Relaxed point defects in Ni5B2 (C2/c)

Each is one defect in a periodic cell, named by the atoms that it adds and removes. Nearby atoms may have rearranged, and its site needn't be the most stable one. Unless it was free, the lattice is the bulk crystal's, which may come from another functional.

One interstitial Co atom (B24CoNi60), relaxed in PBEsol with the lattice free:
85
Lattice="4.8884 6.7255 5.0877 -4.9447 6.7572 -5.0757 -1.3455 0.0144 10.1821" pbc="T T T"
B -4.029 7.602 -2.115
Ni -2.207 8.561 -1.544
Ni -3.033 6.371 -0.822
B -1.269 5.424 -0.385
B -1.152 9.853 -0.365
Ni -2.363 3.722 -0.313
Ni -1.219 11.694 0.382
B -4.42 5.905 0.499
Ni -1.081 7.253 0.465
Ni -0.832 2.378 0.567
Ni -2.554 9.433 0.982
Co -0.081 0.231 1.327
Ni -0.242 4.768 1.263
Ni -2.648 5.179 1.33
Ni -0.123 9.365 1.37
Ni -3.423 7.317 1.627
B -1.617 3.515 2.037
Ni 0.605 11.596 2.125
Ni 0.782 7.176 2.197
B -1.547 8.175 2.193
Ni 0.845 2.692 2.251
Ni -1.392 1.712 2.946
B 0.828 5.327 2.93
Ni -1.566 10.708 2.934
Ni -1.353 6.343 2.965
B -4.797 7.689 3
B 1.131 9.958 3.173
Ni -2.928 4.069 3.45
Ni 2.703 6.196 3.473
Ni -2.91 8.645 3.574
Ni -0.548 4.07 3.752
Ni -0.462 8.667 3.833
Ni -0.531 13.092 3.845
Ni 1.851 4.025 4.122
Ni -3.654 6.358 4.053
Ni 1.89 8.327 4.107
B -1.812 5.42 4.631
Ni 0.474 1.745 4.717
Ni 0.425 6.129 4.74
B 3.71 7.384 4.74
B -1.869 9.926 4.722
Ni 0.225 10.843 4.735
Ni -1.693 2.683 5.434
B 0.453 3.602 5.497
B -4.994 5.815 5.516
Ni -1.716 7.231 5.48
B 0.47 7.969 5.498
Ni -1.887 11.77 5.459
Ni -3.24 4.692 5.722
Ni 2.341 7.034 6.116
Ni -3.243 9.313 6.062
Ni -0.845 0.378 6.381
Ni -0.932 4.882 6.418
Ni -0.836 9.344 6.371
Ni 1.472 4.843 6.723
Ni 1.547 9.281 6.674
Ni -3.936 6.941 6.786
B -2.113 3.435 7.19
B 3.409 5.77 7.25
B -2.197 8.106 7.24
Ni 0.059 2.766 7.288
Ni 0.132 7.24 7.298
Ni -0.048 11.678 7.266
Ni -3.433 4.661 7.937
Ni -2.19 10.66 8.003
Ni -2.027 1.665 8.133
B 0.105 5.395 8.107
B 0.188 9.847 8.055
Ni -1.94 6.409 8.168
Ni 1.998 6.319 8.609
Ni -1.158 8.595 8.948
Ni -1.287 4.079 8.972
Ni -1.184 13.017 8.951
Ni 1.139 4.087 9.264
Ni 1.218 8.588 9.281
B 3.015 7.58 9.781
Ni -0.372 10.72 9.773
Ni -0.119 1.583 9.892
Ni -0.252 6.208 9.896
B -0.216 3.454 10.606
B -0.154 8.066 10.65
Ni 1.664 7.061 11.177
Ni 0.842 4.79 11.744
Ni 0.932 9.28 11.887
B 2.738 5.748 12.323
